Relaxed structures: Cmcm YGe3(001) on P63/mmc K3Sb(0001)

3 cells of YGe3(001) on 4 of K3Sb(0001), with [100] along [11-20]; the film is strained by +0.5% and −0.7% in the plane and +0.2% along its normal. The learned potential PET-MAD placed the film on the substrate, for up to three pairs of terminations. DFT then relaxed up to 6 Å on each side of the interface, with the rest of the substrate held and the rest of the film rigid, and the same atoms of each slab alone.

The interface (54 Ge, 60 K, 20 Sb and 18 Y atoms), relaxed in r2SCAN+rVV10:
152
Lattice="12.0602 0 0 -6.0301 10.4444 0 0 0 51.2" pbc="T T F"
K 0.003 3.482 6.812
K 6.033 3.482 6.812
K -3.012 8.704 6.812
K 3.018 8.704 6.812
Sb 3.023 1.746 8.544
Sb 9.053 1.746 8.544
Sb 0.008 6.968 8.544
Sb 6.038 6.968 8.544
K -3.011 5.22 8.598
K 3.019 5.22 8.598
K -6.026 10.442 8.598
K 0.004 10.442 8.598
K -0.009 3.477 10.381
K 6.021 3.477 10.381
K -3.024 8.699 10.381
K 3.006 8.699 10.381
K 3.015 1.741 12.155
K 9.045 1.741 12.155
K 0 6.963 12.155
K 6.03 6.963 12.155
K 0 0 13.94
K 6.03 0 13.94
Sb 0 3.482 13.94
Sb 6.03 3.482 13.94
K -3.015 5.222 13.94
K 3.015 5.222 13.94
Sb -3.015 8.704 13.94
Sb 3.015 8.704 13.94
K 3.015 1.741 15.726
K 9.045 1.741 15.726
K 0 6.963 15.726
K 6.03 6.963 15.726
K 0 3.482 17.501
K 6.03 3.482 17.501
K -3.015 8.704 17.501
K 3.015 8.704 17.501
K 0 0 19.287
K 6.03 0 19.287
Sb 3.015 1.741 19.287
Sb 9.045 1.741 19.287
K -3.015 5.222 19.287
K 3.015 5.222 19.287
Sb 0 6.963 19.287
Sb 6.03 6.963 19.287
K 0 3.482 21.072
K 6.03 3.482 21.072
K -3.015 8.704 21.072
K 3.015 8.704 21.072
K 3.015 1.741 22.848
K 9.045 1.741 22.848
K 0 6.963 22.848
K 6.03 6.963 22.848
K 0 0 24.633
K 6.03 0 24.633
Sb 0 3.482 24.633
Sb 6.03 3.482 24.633
K -3.015 5.222 24.633
K 3.015 5.222 24.633
Sb -3.015 8.704 24.633
Sb 3.015 8.704 24.633
K 3.015 1.741 26.419
K 9.045 1.741 26.419
K 0 6.963 26.419
K 6.03 6.963 26.419
K -0.052 2.887 28.355
K 6.1 3.763 28.389
K 3.78 9.016 28.527
K -3.716 8.927 28.726
K 5.945 0.014 29.187
Sb 8.946 1.74 29.731
Sb 3.101 2.01 29.715
Sb 6.1 6.874 30.626
K 2.939 5.72 30.739
K 9.074 4.837 31.267
K 5.5 10.269 31.864
K 5.699 3.174 31.986
Sb -0.344 7.445 32.09
K -2.702 10.055 32.122
K 1.256 3.22 32.301
K 1.841 10.262 32.254
Y 5.676 6.77 33.932
Ge -4.461 8.909 34.41
Ge 3.639 8.861 34.391
Ge -0.409 9.121 34.35
Ge -0.585 2.056 34.525
Ge 3.604 2.076 34.496
Ge 3.6 4.556 34.487
Y 1.576 6.721 34.468
Y -2.401 6.75 34.457
Ge 7.65 2.123 34.587
Ge 7.668 4.562 34.599
Ge -0.444 4.498 34.887
Ge 1.543 1.896 36.108
Ge 5.577 1.867 36.193
Ge 5.599 4.389 36.176
Ge 9.62 1.899 36.295
Y -2.484 10.117 36.318
Y 1.637 10.12 36.317
Y 5.606 10.094 36.312
Ge 1.726 4.35 36.357
Ge 9.54 4.362 36.426
Ge 3.667 7.532 36.402
Ge -0.422 7.594 36.398
Ge 7.562 7.554 36.406
Ge -4.452 9.163 38.349
Ge -0.415 9.195 38.319
Ge 3.622 9.158 38.346
Ge 3.626 1.935 38.377
Ge 7.604 1.95 38.405
Ge -0.42 1.962 38.379
Ge -0.417 4.423 38.414
Ge 3.586 4.393 38.387
Ge 7.626 4.404 38.406
Y 5.611 6.616 38.38
Y -2.443 6.661 38.368
Y 1.602 6.651 38.356
Ge 1.588 1.888 40.142
Ge 5.608 1.888 40.142
Ge 9.628 1.888 40.142
Ge -2.426 4.356 40.257
Ge 1.594 4.356 40.257
Ge 5.614 4.356 40.257
Ge -0.423 7.58 40.302
Ge 3.597 7.58 40.302
Ge 7.617 7.58 40.302
Y -2.43 10.111 40.32
Y 1.59 10.111 40.32
Y 5.61 10.111 40.32
Ge -0.423 4.41 42.222
Ge 3.597 4.41 42.222
Ge 7.617 4.41 42.222
Ge -4.444 9.079 42.276
Ge -0.424 9.079 42.276
Ge 3.596 9.079 42.276
Ge -0.426 1.944 42.395
Ge 3.594 1.944 42.395
Ge 7.614 1.944 42.395
Y -2.433 6.633 42.374
Y 1.587 6.633 42.374
Y 5.607 6.633 42.374
Ge 1.588 4.151 43.959
Ge 5.609 4.151 43.959
Ge 9.629 4.151 43.959
Ge 1.587 1.746 44.12
Ge 5.607 1.746 44.12
Ge 9.627 1.746 44.12
Y -2.434 10.016 44.231
Y 1.586 10.016 44.231
Y 5.606 10.016 44.231
Ge -4.445 7.811 44.398
Ge -0.425 7.811 44.398
Ge 3.595 7.811 44.398

The strained slab of Cmcm YGe3(001) alone (54 Ge and 18 Y atoms), relaxed in r2SCAN+rVV10:
72
Lattice="12.0602 0 0 -6.0301 10.4444 0 0 0 24" pbc="T T F"
Ge -4.443 8.921 6.968
Ge -0.424 8.921 6.968
Ge 3.596 8.921 6.968
Y -2.435 6.76 7.069
Y 1.584 6.76 7.069
Y 5.605 6.76 7.069
Ge -0.423 4.537 7.203
Ge 3.597 4.538 7.202
Ge 7.616 4.538 7.202
Ge -0.419 2.116 7.283
Ge 3.602 2.116 7.283
Ge 7.621 2.116 7.284
Ge -2.447 4.336 8.916
Ge 1.574 4.336 8.916
Ge 5.593 4.336 8.916
Y -2.423 10.103 8.939
Y 1.597 10.103 8.939
Y 5.617 10.103 8.939
Ge 1.593 1.857 8.995
Ge 5.614 1.858 8.996
Ge 9.634 1.857 8.996
Ge -0.416 7.603 9.061
Ge 3.604 7.603 9.061
Ge 7.624 7.603 9.061
Ge -0.43 1.934 11.034
Ge 3.589 1.934 11.034
Ge 7.61 1.934 11.034
Y -2.433 6.615 11.005
Y 1.587 6.615 11.005
Y 5.607 6.615 11.005
Ge -4.438 9.166 11.009
Ge -0.418 9.166 11.009
Ge 3.602 9.166 11.009
Ge -0.407 4.39 11.111
Ge 3.613 4.39 11.111
Ge 7.633 4.39 11.111
Ge 1.588 1.864 12.8
Ge 5.608 1.864 12.8
Ge 9.628 1.864 12.8
Ge -2.426 4.332 12.916
Ge 1.594 4.332 12.916
Ge 5.614 4.332 12.916
Ge -0.423 7.557 12.961
Ge 3.597 7.557 12.961
Ge 7.617 7.557 12.961
Y -2.429 10.088 12.979
Y 1.591 10.088 12.979
Y 5.611 10.088 12.979
Ge -0.422 4.387 14.88
Ge 3.598 4.387 14.88
Ge 7.618 4.387 14.88
Ge -4.443 9.055 14.935
Ge -0.423 9.055 14.935
Ge 3.597 9.055 14.935
Y -2.432 6.609 15.033
Y 1.588 6.609 15.033
Y 5.608 6.609 15.033
Ge -0.426 1.92 15.053
Ge 3.595 1.92 15.053
Ge 7.615 1.92 15.053
Ge 1.589 4.128 16.617
Ge 5.609 4.128 16.617
Ge 9.629 4.128 16.617
Ge 1.588 1.723 16.778
Ge 5.608 1.723 16.778
Ge 9.628 1.723 16.778
Y -2.433 9.992 16.89
Y 1.587 9.992 16.89
Y 5.607 9.992 16.89
Ge -4.445 7.787 17.056
Ge -0.425 7.787 17.056
Ge 3.595 7.787 17.056
